Computed properties of AgP3O6 (P2/m)

This crystal was derived from CuBi3O6 (P-1; itself a constructed crystal) by replacing Cu by Ag, then replacing Bi by P.

Method
The geometry is from PBEsol (our DFT code, 420 eV cutoff) under symmetry constraints. Values from the hybrid HSE06 (our DFT code) and r2SCAN (our DFT code) follow a separate relaxation.

Computing times, on virtual CPUs of a shared AMD EPYC server
Method | k-points | One run
PBEsol (our DFT code) | 9×6×5 | 64 s on 1 CPU
r2SCAN (our DFT code) | 9×6×5 | 52 s on 1 CPU
MS-B86bl (VASP) | 9×6×5 | not given
HSE06 (our DFT code) | 9×6×5 | 99 s on 4 CPUs
One run is the wall time to compute the 10-atom cell from scratch, at fixed geometry with those k-points, plus any analysis of its bands, orbitals and charges, which differs between methods.

An atom moved by 0.8 Å as the cell relaxed, so its bonds may not be those that it was built with. The cell's proportions changed by 40% as it relaxed. A machine-learned potential finds that this structure, once disturbed, distorts and gains at least 499 meV per atom. The formation energy's elemental references include orthorhombic P.

Structure
The crystal is monoclinic (P2/m). Its primitive cell in POSCAR format:
AgP3O6
1.0
4.6807 0.0048 0.0985
-0.0055 4.8434 0.0225
-1.4954 -0.0307 6.2533
O Ag P
6 1 3
Direct
0.0052 0.2372 0.1822
0.9948 0.7628 0.8178
0.0052 0.7628 0.1822
0.9948 0.2372 0.8178
0.5 0.7256 0
0.5 0.2744 0
0 0 0.5
0 0 0
0.2896 0.5 0.8268
0.7104 0.5 0.1732

Properties
Property | Method and value
Band gap (eV) | PBEsol gives 1.02, HSE06 gives 2.09, r2SCAN gives 1.33
Formation energy (eV/atom) | PBEsol gives −1.032, HSE06 gives −0.969, r2SCAN gives −1.028
Volume per atom (Å³) | PBEsol gives 14.25, HSE06 gives 14.61, r2SCAN gives 14.37
Harmonic-mean electron mass (m_e) | PBEsol gives 1.674, HSE06 gives 1.093, r2SCAN gives 1.334

In PBEsol the gap is indirect; the valence edge is mainly O p and P s; the conduction edge is mainly P p and O p. The machine-learned potential MACE-MPA-0 has no result, as it relaxes the crystal to another structure.

Stability
At 0 K, PBEsol finds it unstable, with imaginary vibration at the zone centre (down to 290i cm⁻¹).